Relaxed surfaces of Pd4CaAl (P4/mmm)

Miller indices refer to the conventional cell with roughly a = 4.1 Å, c = 11.5 Å. A slab's termination, or an adsorbate's site, needn't be the most stable one. Unless it was free, the lattice is the bulk crystal's, which may come from another functional.

A (001) slab (2 Al, 2 Ca and 8 Pd atoms), relaxed in r2SCAN with the first 4 atoms held:
12
Lattice="4.1219 0 0 0 4.1219 0 0 0 24.3052" pbc="T T F"
Pd 2.061 0 10.563
Pd 0 2.061 10.563
Pd 2.061 2.061 12.67
Ca 0 0 12.752
Pd 2.061 0 7.522
Pd 0 2.061 7.522
Al 0 0 9.008
Al 2.061 2.061 9.019
Pd 2.061 0 14.735
Pd 0 2.061 14.735
Pd 2.061 2.061 16.512
Ca 0 0 16.898

A (113) slab (10 Al, 10 Ca and 40 Pd atoms), relaxed in r2SCAN:
60
Lattice="5.8293 0 0 2.9146 14.3612 0 0 0 24.7217" pbc="T T F"
Ca 5.829 7.475 7.438
Pd 1.484 4.828 7.631
Pd 4.345 4.828 7.631
Ca 2.915 12.423 7.56
Pd 2.915 7.42 7.747
Al 2.915 2.827 7.756
Al 5.829 2.819 7.764
Pd 4.335 9.929 7.851
Pd 7.324 9.929 7.851
Pd 1.485 0.731 7.978
Pd 4.344 0.731 7.978
Pd 5.829 12.515 7.966
Pd 1.454 3.073 9.895
Pd 4.375 3.073 9.895
Pd 5.829 5.636 9.918
Al 5.829 0.97 10.024
Ca 2.915 5.677 10.036
Pd 4.417 8.115 10.017
Pd 7.242 8.115 10.017
Al 2.915 0.977 10.069
Ca 5.829 10.619 10.137
Pd 2.915 10.749 10.129
Pd 4.355 13.241 10.261
Pd 7.304 13.241 10.261
Pd 1.445 1.287 12.135
Pd 4.384 1.287 12.135
Pd 2.915 3.863 12.307
Ca 2.915 8.831 12.348
Ca 5.829 3.92 12.373
Pd 1.457 6.375 12.361
Pd 4.372 6.375 12.361
Pd 5.829 8.888 12.414
Al 2.915 13.556 12.361
Al 5.829 13.556 12.361
Pd 4.36 11.463 12.587
Pd 7.299 11.463 12.587
Pd 4.355 13.871 14.461
Pd 7.304 13.871 14.461
Pd 5.829 2.002 14.592
Ca 2.915 2.131 14.585
Pd 1.502 4.636 14.705
Pd 4.327 4.636 14.705
Ca 5.829 7.074 14.685
Al 2.915 11.781 14.698
Al 5.829 11.774 14.653
Pd 2.915 7.115 14.803
Pd 4.369 9.678 14.827
Pd 7.29 9.678 14.827
Pd 4.399 12.02 16.744
Pd 7.259 12.02 16.744
Pd 2.915 0.236 16.755
Pd 1.42 2.822 16.871
Pd 4.409 2.822 16.871
Pd 5.829 5.331 16.975
Al 2.915 9.932 16.958
Al 5.829 9.924 16.965
Pd 4.399 7.923 17.09
Pd 7.26 7.923 17.09
Ca 5.829 0.328 17.161
Ca 2.915 5.276 17.284

A (110) slab (8 Al, 8 Ca and 32 Pd atoms), relaxed in r2SCAN:
48
Lattice="5.8293 0 0 0 11.3924 0 0 0 26.6786" pbc="T T F"
Pd 1.364 7.163 7.663
Pd 4.344 7.163 7.662
Pd 5.769 0.478 8.472
Pd 5.772 3.107 8.512
Ca 2.853 9.491 8.79
Ca 2.859 1.994 8.885
Al 5.769 5.584 8.906
Al 2.854 5.734 8.95
Pd 5.768 9.218 8.997
Pd 1.463 4.246 10.448
Pd 4.248 4.247 10.448
Pd 1.394 7.252 10.443
Pd 4.316 7.252 10.443
Pd 1.494 11.278 10.502
Pd 4.216 11.278 10.502
Ca 5.77 1.959 11.651
Pd 2.856 2.057 11.807
Al 5.77 5.748 11.892
Al 2.855 5.791 11.919
Pd 2.856 9.284 11.946
Ca 5.77 9.382 11.945
Pd 1.399 0 13.339
Pd 4.314 0 13.34
Pd 1.399 4.152 13.291
Pd 4.312 4.152 13.29
Pd 1.397 7.241 13.389
Pd 4.313 7.241 13.388
Ca 2.856 2.01 14.733
Pd 5.77 2.108 14.732
Al 2.856 5.644 14.787
Al 5.77 5.602 14.759
Pd 5.77 9.336 14.871
Ca 2.855 9.433 15.028
Pd 1.301 0.115 16.176
Pd 4.409 0.114 16.176
Pd 1.402 4.141 16.236
Pd 4.308 4.141 16.235
Pd 1.334 7.146 16.231
Pd 4.378 7.146 16.23
Pd 2.853 2.174 17.682
Al 5.769 5.659 17.728
Al 2.855 5.809 17.773
Ca 5.773 9.398 17.794
Ca 5.767 1.901 17.889
Pd 2.857 8.286 18.166
Pd 2.854 10.914 18.207
Pd 1.429 4.23 19.016
Pd 4.279 4.229 19.016

A (100) slab (6 Al, 6 Ca and 24 Pd atoms), relaxed in r2SCAN with the first 12 atoms held:
36
Lattice="4.1219 0 0 0 11.3924 0 0 0 25.3248" pbc="T T F"
Pd 2.061 0 11.632
Ca 0 1.98 11.632
Pd 2.061 4.17 11.632
Al 0 5.696 11.632
Pd 2.061 7.223 11.632
Ca 0 9.412 11.632
Pd 0 0 13.693
Pd 2.061 2.062 13.693
Pd 0 4.17 13.693
Al 2.061 5.696 13.693
Pd 0 7.223 13.693
Pd 2.061 9.33 13.693
Ca 0 2.029 7.359
Al 0 5.696 7.397
Ca 0 9.364 7.359
Pd 2.061 4.269 7.621
Pd 2.061 7.124 7.621
Pd 2.061 0 7.819
Pd 2.061 2.141 9.486
Pd 2.061 9.251 9.486
Pd 0 0 9.556
Pd 0 4.161 9.57
Al 2.061 5.696 9.634
Pd 0 7.231 9.57
Pd 2.061 0 15.74
Pd 2.061 4.165 15.739
Pd 2.061 7.227 15.739
Ca 0 1.992 15.761
Al 0 5.696 15.777
Ca 0 9.4 15.761
Pd 0 0 17.727
Pd 2.061 2.176 17.724
Pd 2.061 9.217 17.724
Pd 0 4.219 17.772
Pd 0 7.173 17.772
Al 2.061 5.696 17.859
